Relaxed structures from a DFT study of the intrinsic stacking fault on (111) in a random diamond-cubic Si0.5Ge0.5 alloy

They can include metastable forms and reference structures, such as a clean host or a free molecule. Learned potentials proposed many of the starting structures, and made any amorphous part.

The alloy (72 Ge and 72 Si atoms), relaxed in r2SCAN:
144
Lattice="11.7793 -6.8008 0 0 13.6016 0 0 -2.2669 19.2738" pbc="T T T"
Ge 9.765 -5.679 0.425
Si 3.905 -2.287 0.368
Ge 7.856 -2.26 0.388
Ge 11.742 -2.245 0.417
Ge 1.968 1.127 0.442
Si 5.904 1.164 0.414
Si 9.826 1.181 0.385
Si 7.877 4.523 0.393
Si 11.776 4.488 0.394
Ge 3.957 4.564 0.37
Ge 5.877 7.898 0.396
Si 1.995 7.958 0.373
Si 9.775 -5.691 2.829
Ge 3.951 -2.289 2.769
Ge 7.862 -2.285 2.839
Si 11.766 -2.241 2.82
Si 1.943 1.14 2.828
Ge 5.892 1.109 2.81
Ge 9.824 1.11 2.787
Ge 3.904 4.552 2.809
Si 7.892 4.557 2.764
Si 11.743 4.56 2.757
Ge 2.005 7.927 2.782
Si 5.903 7.954 2.806
Si 7.847 -4.569 3.597
Ge 11.747 -4.529 3.575
Si 5.893 -1.151 3.627
Ge 1.933 -1.135 3.568
Si 9.835 -1.149 3.617
Ge 3.9 2.252 3.648
Ge 7.86 2.309 3.631
Si 1.93 5.659 3.599
Ge 5.931 5.681 3.578
Si 9.816 5.667 3.592
Ge 0.014 9.113 3.584
Si 3.969 9.052 3.581
Ge 7.82 -4.556 6.005
Ge 1.933 -1.142 6.014
Si 5.889 -1.148 5.989
Si 9.813 -1.127 5.971
Ge 0 2.24 6.018
Si 3.972 2.272 6.049
Si 7.855 2.297 6.04
Ge 11.76 2.308 6.029
Si 1.96 5.649 5.954
Ge 5.932 5.627 6.019
Si 9.811 5.657 5.98
Ge 3.926 9.103 5.979
Si 11.741 -6.827 6.786
Si 5.883 -3.366 6.792
Ge 9.806 -3.367 6.828
Ge 3.945 0.002 6.838
Ge 7.855 0.004 6.791
Ge 2.002 3.403 6.828
Si 5.908 3.369 6.841
Si 9.776 3.434 6.817
Ge 0.005 6.776 6.765
Ge 3.908 6.784 6.763
Si 7.886 6.773 6.785
Si 1.962 10.205 6.804
Ge 5.896 -3.344 9.199
Si 9.819 -3.347 9.233
Ge 0.031 0.033 9.181
Si 3.908 0.005 9.247
Si 7.841 -0.022 9.203
Ge 11.777 -0.043 9.205
Si 1.973 3.394 9.237
Si 5.887 3.401 9.213
Si 9.769 3.413 9.18
Ge 3.913 6.742 9.2
Ge 7.872 6.755 9.177
Ge 1.994 10.212 9.197
Ge 9.817 -5.623 9.995
Si 3.924 -2.221 10.037
Si 7.883 -2.234 10.014
Ge 5.89 1.126 10.019
Ge 9.785 1.141 9.982
Si 1.992 1.158 10.022
Si 0.018 4.499 10.009
Si 3.928 4.485 10.002
Si 7.839 4.497 10.015
Ge 11.742 4.527 9.994
Ge 5.888 7.927 9.986
Ge 1.965 7.92 10.061
Ge 9.835 -5.68 12.447
Si 3.894 -2.27 12.417
Si 7.847 -2.252 12.39
Si 5.886 1.121 12.438
Si 1.95 1.159 12.418
Ge 3.903 4.538 12.424
Si 7.875 4.497 12.401
Ge 0.036 4.565 12.43
Ge 5.856 7.902 12.445
Ge 9.847 1.153 12.451
Si 1.969 7.94 12.477
Ge 0.007 11.331 12.457
Ge 5.885 -3.372 13.202
Ge 9.795 -3.367 13.238
Si 0.039 0.016 13.206
Ge 3.911 0.003 13.236
Ge 5.914 3.383 13.234
Si 9.797 3.42 13.232
Si 1.987 10.18 13.216
Ge 7.839 -0.012 13.257
Si 1.963 3.379 13.254
Ge 7.851 6.738 13.274
Si 0.042 6.831 13.268
Si 3.882 6.802 13.271
Ge 0.003 0.016 15.615
Si 1.974 3.446 15.64
Ge 9.758 3.403 15.648
Ge 1.974 10.146 15.635
Ge 5.928 -3.416 15.663
Ge 9.822 -3.352 15.695
Si 3.937 0.012 15.657
Si 7.855 -0.032 15.675
Ge 5.877 3.427 15.7
Si 0.041 6.79 15.655
Si 3.912 6.794 15.662
Si 7.814 6.769 15.698
Ge 1.989 1.175 16.438
Si 0.042 4.56 16.435
Si 5.87 7.897 16.424
Ge 9.776 -5.675 16.487
Ge 3.932 -2.247 16.458
Si 7.855 -2.237 16.471
Ge 5.906 1.105 16.501
Ge 9.827 1.087 16.48
Ge 11.775 4.522 16.452
Si 3.895 4.565 16.461
Si 7.832 4.553 16.511
Si 1.973 7.891 16.484
Ge 0.011 4.594 18.842
Si 3.898 4.558 18.83
Ge 5.861 7.928 18.823
Si 9.804 -5.681 18.885
Ge 3.964 -2.275 18.897
Ge 7.865 -2.211 18.865
Ge 1.959 1.142 18.872
Si 5.929 1.126 18.908
Si 9.822 1.138 18.893
Si 7.835 4.488 18.867
Ge 11.768 4.491 18.893
Si 1.959 7.931 18.865

The alloy (72 Ge and 72 Si atoms), relaxed in r2SCAN:
144
Lattice="11.7793 -6.8008 0 0 13.6016 0 1.9632 1.1335 19.2747" pbc="T T T"
Ge 7.856 -2.261 0.388
Ge 11.743 -2.246 0.418
Ge 1.968 1.127 0.443
Si 5.903 1.16 0.411
Si 9.822 1.18 0.385
Si 7.878 4.524 0.39
Si 11.775 4.483 0.397
Ge 3.952 4.565 0.366
Ge 5.878 7.891 0.394
Ge 9.763 7.919 0.423
Si 1.993 7.958 0.372
Si 3.901 11.313 0.373
Ge 7.864 -2.285 2.84
Si 11.767 -2.241 2.822
Si 1.943 1.142 2.828
Ge 5.893 1.107 2.808
Ge 9.823 1.11 2.787
Ge 3.903 4.553 2.808
Si 7.892 4.557 2.763
Si 11.742 4.558 2.759
Ge 2.004 7.927 2.782
Si 9.774 7.91 2.827
Si 5.904 7.951 2.803
Ge 3.948 11.312 2.772
Ge 11.747 -4.528 3.576
Si 5.893 -1.151 3.623
Si 9.836 -1.147 3.619
Ge 3.902 2.253 3.647
Ge 7.86 2.31 3.633
Ge 11.793 2.312 3.587
Si 1.931 5.66 3.602
Ge 5.931 5.681 3.578
Si 9.815 5.669 3.592
Si 7.846 9.033 3.594
Si 3.97 9.052 3.578
Ge 1.932 12.469 3.566
Ge 11.78 -4.559 6.019
Si 5.89 -1.146 5.982
Si 9.815 -1.124 5.974
Si 3.975 2.272 6.048
Si 7.856 2.297 6.044
Ge 11.762 2.309 6.034
Ge 5.934 5.629 6.02
Si 1.964 5.65 5.957
Si 9.809 5.661 5.979
Ge 7.819 9.047 6
Ge 3.927 9.104 5.977
Ge 1.934 12.463 6.01
Ge 9.801 -3.366 6.824
Ge 3.946 0 6.833
Ge 7.851 -0.001 6.795
Ge 11.789 -0.026 6.772
Ge 2.004 3.402 6.83
Si 5.908 3.37 6.842
Si 9.777 3.439 6.817
Ge 3.911 6.786 6.767
Si 7.885 6.777 6.789
Si 11.741 6.775 6.782
Si 1.965 10.208 6.8
Si 5.883 10.238 6.784
Si 9.81 -3.35 9.227
Si 3.911 -0.002 9.242
Si 7.832 -0.031 9.209
Ge 11.781 -0.044 9.214
Si 1.975 3.389 9.241
Si 5.887 3.402 9.213
Si 9.77 3.42 9.18
Ge 3.917 6.747 9.204
Ge 7.87 6.761 9.185
Ge 11.812 6.83 9.176
Ge 2.001 10.217 9.192
Ge 5.896 10.262 9.187
Si 11.788 -2.313 9.999
Si 7.875 -2.247 10.033
Si 1.994 1.145 10.017
Ge 5.882 1.127 10.021
Ge 9.778 1.144 9.955
Si 3.93 4.488 10.004
Si 7.836 4.499 10.017
Ge 11.751 4.526 9.998
Ge 5.888 7.944 9.991
Ge 9.824 7.98 9.992
Si 3.932 11.375 10.045
Ge 1.971 7.931 10.061
Si 7.813 -2.291 12.419
Ge 11.798 -2.294 12.415
Si 1.982 1.123 12.413
Si 5.85 1.108 12.442
Ge 9.808 1.139 12.41
Ge 3.905 4.548 12.427
Si 7.843 4.515 12.402
Ge 9.845 7.916 12.442
Si 3.934 11.344 12.433
Ge 11.827 4.546 12.46
Si 2.004 7.977 12.475
Ge 5.855 7.967 12.453
Si 3.914 -0.016 13.199
Ge 7.817 -0.03 13.217
Ge 11.823 0.021 13.232
Si 1.968 3.354 13.204
Ge 7.84 6.766 13.24
Si 11.828 6.821 13.223
Ge 9.778 -3.39 13.282
Ge 5.906 3.376 13.25
Ge 9.801 3.427 13.269
Si 3.902 6.823 13.261
Si 2.02 10.209 13.261
Si 5.871 10.242 13.253
Ge 3.928 -0.055 15.625
Ge 1.958 3.402 15.614
Ge 11.74 6.805 15.64
Si 3.935 6.852 15.645
Si 9.77 -3.414 15.703
Ge 7.885 -0.027 15.673
Ge 11.794 0.04 15.691
Si 5.908 3.409 15.666
Si 9.816 3.377 15.682
Ge 7.833 6.82 15.703
Si 2.01 10.191 15.652
Si 5.88 10.209 15.651
Si 7.829 -2.303 16.447
Ge 3.949 4.573 16.424
Si 2.004 7.962 16.442
Ge 11.741 -2.277 16.493
Ge 1.963 1.119 16.469
Ge 5.89 1.148 16.458
Si 9.82 1.16 16.456
Ge 7.869 4.505 16.518
Ge 11.795 4.49 16.478
Si 5.857 7.974 16.456
Si 9.798 7.955 16.488
Si 3.937 11.294 16.481
Ge 7.821 -2.275 18.84
Ge 1.972 7.995 18.847
Si 5.859 7.962 18.826
Si 11.769 -2.282 18.89
Ge 5.924 1.122 18.898
Ge 9.829 1.188 18.855
Ge 3.92 4.541 18.863
Si 7.891 4.527 18.919
Si 11.786 4.538 18.891
Si 9.8 7.888 18.851
Si 3.923 11.332 18.865
Ge 1.953 14.69 18.905

The alloy (72 Ge and 72 Si atoms), relaxed in r2SCAN:
144
Lattice="11.7793 -6.8008 0 0 13.6016 0 -1.9632 1.1335 19.2735" pbc="T T T"
Ge 7.856 -2.26 0.394
Ge 1.969 1.126 0.439
Si 5.907 1.162 0.413
Si 9.824 1.177 0.388
Si 7.877 4.527 0.389
Ge -0.034 4.555 0.42
Ge 3.958 4.561 0.366
Ge 5.881 7.895 0.394
Ge 9.765 7.919 0.424
Si 1.994 7.958 0.373
Si 0 11.286 0.394
Si 3.905 11.31 0.371
Ge 7.863 -2.285 2.844
Si 1.943 1.141 2.826
Ge 5.894 1.108 2.81
Ge 9.824 1.107 2.788
Si -0.011 4.559 2.823
Ge 3.905 4.55 2.808
Si 7.89 4.559 2.762
Ge 2.004 7.927 2.782
Si 9.775 7.909 2.827
Si 5.906 7.953 2.804
Ge 3.95 11.311 2.772
Si -0.035 11.36 2.755
Si 5.892 -1.149 3.627
Si 9.835 -1.149 3.62
Ge -0.034 2.272 3.575
Ge 7.86 2.311 3.63
Si 1.931 5.66 3.602
Ge 5.929 5.683 3.579
Si 9.815 5.667 3.588
Si 7.847 9.033 3.597
Ge 0.012 9.114 3.584
Si 3.969 9.051 3.58
Ge 1.932 12.469 3.567
Ge 3.9 2.252 3.651
Si 5.889 -1.144 5.988
Si 9.813 -1.127 5.973
Ge -0.002 2.241 6.019
Si 7.855 2.297 6.038
Ge 5.931 5.632 6.02
Si 1.961 5.652 5.958
Si 9.809 5.657 5.974
Ge 7.819 9.047 6.004
Ge -0.022 9.111 6.029
Ge 3.925 9.104 5.979
Ge 1.931 12.464 6.012
Si 3.971 2.273 6.054
Si 5.883 -3.363 6.787
Ge 9.803 -3.367 6.829
Ge 3.944 0 6.839
Ge 7.856 0.003 6.794
Ge 1.999 3.404 6.832
Si 5.912 3.372 6.838
Si 9.775 3.437 6.815
Ge 0.004 6.777 6.767
Ge 3.908 6.787 6.773
Si 7.888 6.773 6.785
Si 1.96 10.208 6.799
Si -0.042 13.575 6.783
Ge 5.897 -3.34 9.191
Si 9.814 -3.348 9.233
Ge 0.027 0.028 9.178
Si 3.909 -0.003 9.248
Si 7.842 -0.024 9.208
Si 1.97 3.391 9.243
Si 5.896 3.402 9.207
Si 9.769 3.418 9.178
Ge 3.913 6.746 9.213
Ge -0.005 6.76 9.207
Ge 7.878 6.755 9.178
Ge 1.995 10.215 9.19
Ge 9.821 -5.622 10.004
Si 3.925 -2.233 10.043
Si 7.879 -2.238 10.027
Si 1.987 1.147 10.012
Ge 5.889 1.128 10.008
Ge 9.784 1.15 9.98
Si 0.01 4.501 10.012
Si 3.935 4.478 9.991
Si 7.844 4.498 10.029
Ge 5.897 7.936 9.977
Ge -0.035 11.324 9.996
Ge 1.957 7.93 10.061
Si 7.86 -2.272 12.411
Si 1.939 1.109 12.4
Si 5.894 1.121 12.422
Ge 9.837 1.178 12.448
Ge 3.934 4.511 12.405
Si 7.888 4.533 12.425
Ge -0.03 4.562 12.433
Ge 5.917 7.918 12.431
Si 3.903 11.307 12.425
Ge 9.819 -5.665 12.464
Si 1.935 7.966 12.475
Ge 0.003 11.331 12.458
Si 9.777 -3.378 13.215
Si 0.026 0.004 13.218
Ge 3.919 -0.012 13.196
Ge 7.844 -0.015 13.228
Ge 3.894 6.813 13.242
Si 7.859 6.759 13.223
Ge 5.893 -3.378 13.258
Ge 1.951 3.358 13.253
Ge 5.937 3.378 13.254
Si 9.807 3.436 13.274
Si 0.017 6.839 13.26
Si 1.977 10.197 13.263
Ge 9.8 -3.381 15.621
Ge 7.803 6.787 15.641
Si 0.012 6.857 15.645
Ge 0.013 13.551 15.634
Ge 3.961 -0.022 15.66
Ge 7.863 0.036 15.689
Si 1.976 3.403 15.666
Si 5.902 3.369 15.672
Si 9.848 3.394 15.658
Ge 3.905 6.826 15.705
Si 1.959 10.2 15.658
Si 5.853 10.188 15.687
Si 9.854 1.161 16.434
Ge 0.022 4.576 16.425
Si 3.909 11.299 16.435
Ge 7.808 -2.272 16.508
Ge 1.971 1.148 16.467
Si 5.894 1.158 16.458
Ge 3.947 4.502 16.497
Ge 7.863 4.486 16.499
Ge 9.81 7.922 16.45
Si 1.932 7.972 16.47
Si 5.872 7.957 16.484
Si 0.01 11.292 16.473
Ge 9.825 1.193 18.842
Si 5.875 7.891 18.849
Si 1.935 7.96 18.835
Ge 3.899 11.328 18.831
Si 7.84 -2.28 18.9
Ge 2.003 1.121 18.903
Ge 5.903 1.187 18.857
Ge -0.005 4.542 18.863
Si 3.968 4.525 18.905
Si 7.858 4.538 18.905
Ge 9.805 7.89 18.891
Si -0.002 11.33 18.859

The alloy (72 Ge and 72 Si atoms), relaxed in r2SCAN:
144
Lattice="11.7793 -6.8008 0 0 13.6016 0 1.9632 1.1335 19.2738" pbc="T T T"
Ge 7.864 -2.255 0.395
Ge 11.742 -2.247 0.436
Si 5.906 1.163 0.409
Si 9.821 1.179 0.386
Si 7.879 4.527 0.399
Si 11.774 4.482 0.407
Ge 3.951 4.561 0.372
Ge 5.882 7.894 0.408
Ge 9.764 7.923 0.416
Si 1.99 7.951 0.373
Si 3.902 11.314 0.38
Ge 1.97 1.122 0.453
Ge 7.867 -2.282 2.846
Si 11.767 -2.241 2.836
Si 1.944 1.138 2.837
Ge 5.895 1.107 2.806
Ge 9.821 1.109 2.789
Ge 3.9 4.55 2.814
Si 7.891 4.559 2.77
Si 11.74 4.558 2.768
Ge 2.001 7.922 2.783
Si 9.773 7.911 2.822
Si 5.905 7.951 2.815
Ge 3.948 11.313 2.779
Ge 11.745 -4.531 3.579
Si 5.893 -1.148 3.627
Si 9.835 -1.146 3.628
Ge 7.858 2.31 3.634
Ge 11.79 2.309 3.59
Si 1.929 5.659 3.612
Ge 5.927 5.68 3.586
Si 9.813 5.671 3.596
Si 7.848 9.034 3.598
Si 3.966 9.05 3.582
Ge 1.93 12.466 3.578
Ge 3.902 2.249 3.652
Ge 11.778 -4.563 6.022
Si 5.889 -1.144 5.986
Si 9.815 -1.124 5.982
Si 7.854 2.297 6.044
Ge 11.759 2.305 6.035
Si 1.962 5.65 5.966
Ge 5.93 5.63 6.028
Si 9.807 5.662 5.983
Ge 7.82 9.048 6.004
Ge 3.923 9.102 5.981
Ge 1.932 12.46 6.023
Si 3.975 2.27 6.054
Ge 9.805 -3.366 6.831
Ge 3.947 0.001 6.844
Ge 7.854 0.003 6.8
Ge 11.788 -0.027 6.781
Ge 2.004 3.399 6.832
Si 5.91 3.372 6.847
Si 9.776 3.438 6.814
Ge 3.909 6.787 6.78
Si 7.884 6.778 6.793
Si 11.739 6.773 6.792
Si 1.961 10.204 6.807
Si 5.883 10.24 6.783
Si 9.821 -3.35 9.234
Si 7.842 -0.024 9.214
Ge 11.781 -0.045 9.223
Si 1.976 3.384 9.241
Si 5.89 3.404 9.219
Si 9.768 3.42 9.175
Ge 3.914 6.751 9.22
Ge 7.871 6.765 9.189
Ge 11.808 6.827 9.187
Ge 1.993 10.212 9.199
Ge 5.898 10.266 9.186
Si 3.912 -0.002 9.256
Si 11.8 -2.313 10.008
Si 7.883 -2.243 10.019
Si 1.99 1.142 10.022
Ge 5.891 1.129 10.02
Ge 9.785 1.15 9.969
Si 3.927 4.485 10.001
Si 7.84 4.503 10.016
Ge 11.741 4.521 9.998
Ge 5.889 7.952 9.987
Ge 9.821 7.98 10
Si 3.926 11.369 10.035
Ge 1.963 7.929 10.075
Si 7.846 -2.259 12.38
Ge 11.82 -2.3 12.41
Si 1.949 1.094 12.397
Si 5.89 1.134 12.42
Ge 9.844 1.162 12.413
Ge 3.905 4.54 12.401
Si 7.881 4.548 12.385
Ge 11.783 4.518 12.447
Ge 9.843 7.922 12.437
Ge 5.856 7.982 12.427
Si 3.892 11.319 12.396
Si 1.963 7.945 12.478
Si 11.822 -4.57 13.215
Ge 5.871 -1.148 13.18
Ge 9.801 -1.15 13.198
Ge 3.909 2.227 13.219
Ge 7.835 2.296 13.235
Si 9.803 5.647 13.208
Si 1.963 5.702 13.236
Ge 5.921 5.671 13.202
Si 3.885 9.1 13.249
Si 1.984 12.465 13.184
Si 11.808 2.254 13.258
Ge 7.86 9.109 13.26
Ge 11.758 -4.546 15.631
Ge 5.883 -1.184 15.648
Si 11.782 2.231 15.636
Si 3.933 2.268 15.632
Si 1.955 5.712 15.616
Ge 9.81 5.686 15.626
Si 3.92 9.073 15.644
Ge 2.01 12.43 15.609
Ge 9.78 -1.118 15.658
Si 7.88 2.269 15.651
Ge 5.897 5.706 15.662
Si 7.843 9.079 15.684
Si 7.849 -2.294 16.446
Ge 5.905 1.146 16.433
Si 9.817 1.163 16.419
Ge 3.887 4.537 16.413
Si 1.969 7.944 16.409
Si 5.879 7.985 16.449
Ge 11.802 -2.237 16.466
Ge 1.993 1.125 16.45
Ge 7.859 4.511 16.504
Ge 11.79 4.499 16.465
Si 9.779 7.945 16.463
Si 3.931 11.288 16.48
Ge 9.83 1.19 18.842
Si 9.797 7.887 18.848
Ge 1.964 7.986 18.838
Si 5.866 7.961 18.835
Ge 7.828 -2.271 18.851
Si 11.774 -2.274 18.883
Ge 5.927 1.123 18.893
Ge 3.911 4.535 18.868
Si 7.895 4.532 18.92
Si 11.785 4.539 18.895
Si 3.92 11.328 18.876
Ge 1.956 14.685 18.904

The alloy (72 Ge and 72 Si atoms), relaxed in r2SCAN:
144
Lattice="11.7793 -6.8008 0 0 13.6016 0 -1.9632 1.1335 19.2741" pbc="T T T"
Ge 7.854 -2.258 0.401
Ge 1.97 1.12 0.441
Si 5.906 1.166 0.404
Si 9.818 1.178 0.401
Si 7.87 4.531 0.393
Ge -0.033 4.553 0.428
Ge 3.958 4.562 0.383
Ge 5.881 7.895 0.405
Ge 9.761 7.919 0.426
Si 1.996 7.952 0.366
Si -0.001 11.287 0.406
Si 3.904 11.309 0.378
Si 1.945 1.136 2.829
Ge 5.895 1.11 2.802
Ge 9.821 1.106 2.8
Si -0.009 4.559 2.831
Ge 3.905 4.551 2.822
Si 7.887 4.56 2.767
Ge 2.006 7.924 2.779
Si 9.774 7.908 2.829
Si 5.906 7.953 2.814
Ge 3.95 11.311 2.778
Si -0.034 11.361 2.766
Ge 7.864 -2.283 2.85
Si 9.838 -1.151 3.629
Si 5.894 -1.146 3.627
Ge -0.031 2.269 3.577
Ge 7.858 2.311 3.634
Si 1.933 5.66 3.609
Ge 5.93 5.683 3.59
Si 9.814 5.667 3.594
Si 7.849 9.033 3.602
Ge 0.015 9.11 3.587
Si 3.969 9.05 3.583
Ge 1.935 12.466 3.577
Ge 3.903 2.248 3.651
Si 5.89 -1.142 5.987
Si 9.816 -1.127 5.983
Ge 0 2.237 6.021
Si 7.853 2.297 6.042
Ge 5.931 5.632 6.031
Si 1.962 5.651 5.964
Si 9.808 5.66 5.981
Ge 7.821 9.048 6.009
Ge -0.018 9.107 6.033
Ge 3.925 9.102 5.981
Ge 1.934 12.461 6.023
Si 3.974 2.269 6.053
Si 5.881 -3.36 6.785
Ge 9.805 -3.368 6.835
Ge 3.946 0 6.845
Ge 7.855 0.004 6.799
Ge 2.003 3.4 6.829
Si 5.908 3.372 6.845
Si 9.774 3.437 6.811
Ge 0.007 6.775 6.779
Ge 3.906 6.788 6.78
Si 7.885 6.777 6.795
Si 1.962 10.204 6.808
Si -0.042 13.574 6.791
Si 9.82 -3.351 9.241
Ge 5.894 -3.334 9.188
Ge 0.026 0.026 9.187
Si 7.841 -0.022 9.214
Si 1.974 3.384 9.239
Si 5.886 3.404 9.215
Si 9.765 3.42 9.171
Ge -0.001 6.759 9.221
Ge 3.909 6.751 9.219
Ge 7.869 6.763 9.191
Ge 1.993 10.211 9.2
Si 3.912 -0.003 9.255
Ge 9.819 -5.624 10.008
Si 3.924 -2.231 10.044
Si 7.881 -2.241 10.019
Si 1.993 1.142 10.018
Ge 5.889 1.131 10.016
Ge 9.785 1.154 9.972
Si 0.022 4.492 10.009
Si 3.925 4.485 9.998
Si 7.838 4.5 10.016
Ge 5.886 7.95 9.982
Ge -0.04 11.319 9.989
Ge 1.959 7.929 10.079
Si 7.842 -2.256 12.38
Si 1.956 1.095 12.392
Si 5.889 1.138 12.414
Ge 9.846 1.167 12.418
Ge 0.047 4.508 12.411
Ge 3.906 4.539 12.398
Si 7.879 4.542 12.385
Ge 9.841 7.918 12.447
Ge 5.852 7.978 12.42
Ge 0.003 11.313 12.433
Si 3.89 11.321 12.409
Si 1.961 7.944 12.483
Si 1.971 -1.135 13.182
Ge 5.873 -1.137 13.183
Ge 9.799 -1.146 13.19
Si 0.05 2.232 13.195
Ge 3.914 2.231 13.225
Ge 7.831 2.292 13.243
Si 9.805 5.633 13.205
Si 1.976 5.703 13.249
Ge 5.92 5.667 13.199
Si 3.885 9.094 13.249
Ge 7.849 -4.491 13.253
Si 0.031 9.059 13.271
Ge 9.8 -1.092 15.644
Ge 0.022 2.27 15.602
Si 3.964 2.263 15.643
Ge 9.836 5.619 15.623
Si 1.982 5.718 15.634
Si 3.916 9.067 15.643
Ge 1.963 12.416 15.607
Ge 5.856 -1.124 15.652
Si 7.846 2.249 15.663
Ge 5.898 5.696 15.658
Si 0.004 9.062 15.657
Si 7.808 9.068 15.671
Ge 2.012 1.12 16.442
Si 5.896 1.157 16.43
Si 9.813 1.178 16.424
Ge 0.031 4.574 16.42
Ge 9.789 7.934 16.432
Si 1.966 7.952 16.44
Si 3.917 11.295 16.42
Ge 7.842 -2.283 16.497
Ge 3.908 4.529 16.469
Ge 7.851 4.497 16.505
Si 5.866 7.965 16.456
Si 0.01 11.294 16.465
Ge 9.815 1.193 18.848
Si 5.868 7.894 18.844
Si 1.945 7.952 18.829
Ge 3.898 11.326 18.833
Si 7.839 -2.277 18.905
Ge 2.005 1.116 18.897
Ge 5.904 1.187 18.85
Ge 0.001 4.539 18.871
Si 3.961 4.532 18.898
Si 7.856 4.539 18.922
Ge 9.803 7.888 18.893
Si -0.003 11.33 18.865

The alloy (72 Ge and 72 Si atoms), relaxed in r2SCAN:
144
Lattice="11.7793 -6.8008 0 0 13.6016 0 0 -2.2669 19.2741" pbc="T T T"
Ge 9.766 -5.68 0.418
Si 3.902 -2.289 0.383
Ge 7.856 -2.261 0.405
Ge 11.742 -2.251 0.427
Ge 1.968 1.115 0.445
Si 5.903 1.164 0.398
Si 9.824 1.183 0.385
Si 7.876 4.525 0.412
Ge 3.956 4.559 0.387
Ge 5.877 7.899 0.395
Si 1.995 7.956 0.372
Si -0.001 11.287 0.405
Si 9.776 -5.69 2.824
Ge 3.949 -2.29 2.781
Si 11.766 -2.242 2.83
Si 1.944 1.134 2.832
Ge 5.892 1.11 2.799
Ge 9.823 1.112 2.788
Ge 3.904 4.551 2.824
Si 7.89 4.559 2.779
Si 11.744 4.561 2.767
Ge 2.004 7.928 2.782
Si 5.903 7.957 2.807
Ge 7.864 -2.285 2.852
Si 7.849 -4.569 3.6
Ge 11.748 -4.53 3.577
Ge 1.933 -1.135 3.582
Si 5.893 -1.145 3.627
Si 9.835 -1.145 3.624
Ge 7.857 2.309 3.634
Si 1.929 5.663 3.607
Ge 5.929 5.687 3.587
Si 9.816 5.672 3.597
Ge 0.013 9.114 3.589
Si 3.968 9.053 3.586
Ge 3.901 2.248 3.65
Ge 7.821 -4.555 6.007
Ge 1.934 -1.141 6.027
Si 5.89 -1.142 5.988
Si 9.814 -1.124 5.978
Ge 0 2.237 6.02
Si 7.853 2.297 6.043
Ge 11.76 2.308 6.035
Ge 5.931 5.635 6.028
Si 1.961 5.652 5.962
Si 9.81 5.662 5.984
Ge 3.924 9.104 5.984
Si 3.974 2.268 6.051
Si 11.74 -6.829 6.797
Si 5.883 -3.362 6.786
Ge 9.806 -3.368 6.829
Ge 3.947 0 6.849
Ge 7.854 0.003 6.801
Ge 2.004 3.4 6.825
Si 5.908 3.372 6.841
Si 9.775 3.436 6.813
Ge 0.006 6.774 6.776
Ge 3.907 6.786 6.778
Si 7.886 6.776 6.796
Si 1.961 10.203 6.812
Si 9.822 -3.352 9.234
Ge 5.897 -3.339 9.189
Ge 0.029 0.024 9.193
Si 7.84 -0.023 9.215
Ge 11.776 -0.045 9.218
Si 1.976 3.385 9.233
Si 5.886 3.404 9.211
Si 9.766 3.417 9.174
Ge 3.913 6.747 9.217
Ge 7.871 6.762 9.191
Ge 1.992 10.209 9.206
Si 3.913 -0.003 9.26
Ge 9.821 -5.623 10.006
Si 3.926 -2.233 10.042
Si 7.884 -2.242 10.013
Si 1.994 1.148 10.021
Ge 5.889 1.134 10.021
Ge 9.783 1.15 9.976
Si 0.024 4.49 10.002
Si 3.925 4.483 9.997
Si 7.837 4.499 10.012
Ge 11.737 4.518 10.001
Ge 5.889 7.946 9.987
Ge 1.96 7.922 10.071
Ge 9.84 -5.679 12.445
Si 3.894 -2.281 12.407
Si 7.849 -2.255 12.371
Si 1.955 1.106 12.395
Si 5.891 1.144 12.421
Ge 9.845 1.162 12.424
Ge 0.047 4.507 12.403
Ge 3.904 4.537 12.398
Si 7.875 4.542 12.38
Ge 11.777 4.513 12.449
Ge 5.853 7.975 12.428
Si 1.961 7.933 12.472
Ge 9.805 -1.153 13.193
Si 1.977 -1.127 13.165
Ge 5.881 -1.135 13.17
Si 0.045 2.239 13.204
Ge 3.915 2.235 13.241
Ge 7.835 2.297 13.25
Si 9.791 5.642 13.207
Ge 5.917 5.66 13.206
Si 3.877 9.089 13.238
Ge 7.853 -4.485 13.252
Si 1.972 5.696 13.25
Si 0.036 9.046 13.263
Ge 1.978 -1.135 15.581
Ge 5.929 -1.14 15.632
Ge 0.001 2.306 15.616
Ge 9.762 5.639 15.626
Si 1.971 5.679 15.643
Si 0.039 9.023 15.641
Si 3.909 9.022 15.625
Si 7.807 -4.509 15.671
Ge 9.819 -1.158 15.652
Si 3.939 2.308 15.664
Si 7.857 2.305 15.671
Ge 5.883 5.661 15.671
Ge 3.941 -2.316 16.431
Ge 1.99 1.152 16.437
Si 3.893 4.542 16.45
Si 0.037 4.567 16.425
Si 5.87 7.955 16.409
Ge 0.002 11.295 16.423
Ge 9.777 -5.65 16.466
Si 7.863 -2.289 16.452
Ge 5.904 1.17 16.484
Ge 9.821 1.16 16.475
Si 7.829 4.506 16.49
Si 1.974 7.916 16.46
Ge 0.008 4.588 18.846
Si 3.899 4.55 18.835
Ge 5.859 7.938 18.827
Si 9.801 -5.676 18.884
Ge 3.962 -2.285 18.89
Ge 7.868 -2.217 18.861
Ge 1.959 1.132 18.883
Si 5.931 1.136 18.91
Si 9.821 1.148 18.904
Si 7.835 4.483 18.866
Ge 11.769 4.486 18.886
Si 1.961 7.932 18.865
